Relaxed surfaces of HfBa3O5 (P4/mmm)

Miller indices refer to the conventional cell with roughly a = 4.1 Å, c = 9.5 Å. A slab's termination, or an adsorbate's site, needn't be the most stable one. Unless it was free, the lattice is the bulk crystal's, which may come from another functional.

A (001) slab (6 Ba, 2 Hf and 10 O atoms), relaxed in r2SCAN with the first 8 atoms held:
18
Lattice="4.1294 0 0 0 4.1294 0 0 0 32.1261" pbc="T T F"
O 0 0 12.121
Ba 0 0 14.749
O 2.065 2.065 14.749
O 0 0 17.377
Ba 2.065 2.065 17.465
Hf 0 0 19.488
O 2.065 0 19.488
O 0 2.065 19.488
O 0 0 7.922
Ba 2.065 2.065 8.009
Hf 0 0 9.987
O 2.065 0 9.995
O 0 2.065 9.995
Ba 2.065 2.065 12.042
Ba 2.065 2.065 21.491
O 0 0 21.621
O 2.065 2.065 24.045
Ba 0 0 24.162

A (110) slab (12 Ba, 4 Hf and 20 O atoms), relaxed in r2SCAN:
36
Lattice="5.8398 0 0 0 9.477 0 0 0 27.4796" pbc="T T F"
O 1.099 0 8.281
Ba 5.771 2.071 9.349
Ba 5.771 7.406 9.349
Hf 2.697 0 9.392
O 3.071 2.041 9.369
O 3.071 7.436 9.369
Ba 2.822 4.739 9.503
O 0.269 4.739 9.742
O 4.565 0 10.618
O 1.648 0 11.038
O 3.006 4.739 12.105
Hf 5.782 0 12.264
Ba 2.913 2.031 12.292
O 0.011 2.101 12.271
Ba 5.813 4.739 12.272
O 0.011 7.376 12.271
Ba 2.913 7.446 12.292
O 4.246 0 13.611
O 1.326 0 13.868
Hf 2.863 0 15.215
Ba 5.833 2.031 15.188
O 2.931 2.101 15.208
Ba 2.893 4.739 15.208
O 2.931 7.376 15.208
Ba 5.833 7.446 15.188
O 0.086 4.739 15.374
O 4.567 0 16.442
O 1.645 0 16.862
O 3.189 4.739 17.737
Ba 5.742 4.739 17.976
Hf 5.617 0 18.088
O 0.151 2.041 18.111
Ba 2.851 2.071 18.13
O 0.151 7.436 18.111
Ba 2.851 7.406 18.13
O 4.018 0 19.199

A (100) slab (9 Ba, 3 Hf and 15 O atoms), relaxed in r2SCAN with the first 9 atoms held:
27
Lattice="4.1294 0 0 0 9.477 0 0 0 26.1234" pbc="T T F"
O 0 0 12.029
Ba 2.065 2.023 12.029
O 2.065 4.739 12.029
Ba 2.065 7.454 12.029
Hf 0 0 14.094
O 2.065 0 14.094
O 0 2.111 14.094
Ba 0 4.739 14.094
O 0 7.366 14.094
O 0 0 7.83
Ba 2.065 2.109 8.051
Ba 2.065 7.368 8.051
O 2.065 4.739 8.395
O 0 2.102 9.845
O 0 7.375 9.845
Hf 0 0 9.864
O 2.065 0 9.952
Ba 0 4.739 10.023
O 0 0 16.181
Ba 2.065 1.995 16.264
Ba 2.065 7.482 16.264
O 2.065 4.739 16.393
O 0 2.09 17.987
O 0 7.387 17.987
Ba 0 4.739 18.055
Hf 0 0 18.158
O 2.065 0 18.349

A (210) slab (18 Ba, 6 Hf and 30 O atoms), relaxed in r2SCAN with the first 18 atoms held:
54
Lattice="9.2335 0 0 0 9.477 0 0 0 25.9569" pbc="T T F"
O 3.693 0 11.593
Ba 8.31 2.023 11.593
O 8.31 4.739 11.593
Ba 8.31 7.454 11.593
Hf 1.847 0 12.517
O 6.463 0 12.517
O 1.847 2.111 12.517
Ba 1.847 4.739 12.517
O 1.847 7.366 12.517
O 0 0 13.44
Ba 4.617 2.023 13.44
O 4.617 4.739 13.44
Ba 4.617 7.454 13.44
O 2.77 0 14.363
Hf 7.387 0 14.363
O 7.387 2.111 14.363
Ba 7.387 4.739 14.363
O 7.387 7.366 14.363
O 1.839 0 8.035
Ba 6.487 2.201 8.157
Ba 6.487 7.276 8.157
O 6.664 4.739 8.5
O 4.72 0 8.773
O 8.989 2.058 8.76
O 8.989 7.419 8.76
Hf 0.108 0 8.86
Ba 9.231 4.739 9.076
O 7.354 0 9.631
Ba 2.811 1.915 9.604
Ba 2.811 7.563 9.604
O 2.587 4.739 10.086
Hf 5.531 0 10.6
O 5.551 2.124 10.583
O 5.551 7.353 10.583
O 0.879 0 10.665
Ba 5.381 4.739 10.779
O 5.532 0 15.207
Ba 1.047 2.021 15.277
Ba 1.047 7.456 15.277
O 0.893 4.739 15.739
O 3.713 2.12 16.023
O 3.713 7.357 16.023
Ba 3.815 4.739 16.094
Hf 3.743 0 16.34
O 8.27 0 16.281
O 6.595 4.739 16.872
O 1.777 0 17.087
Ba 6.365 1.988 17.128
Ba 6.365 7.489 17.128
O 4.943 0 17.881
Hf 0.046 0 17.959
Ba 8.877 4.739 17.98
O 8.739 1.861 18.373
O 8.739 7.616 18.373
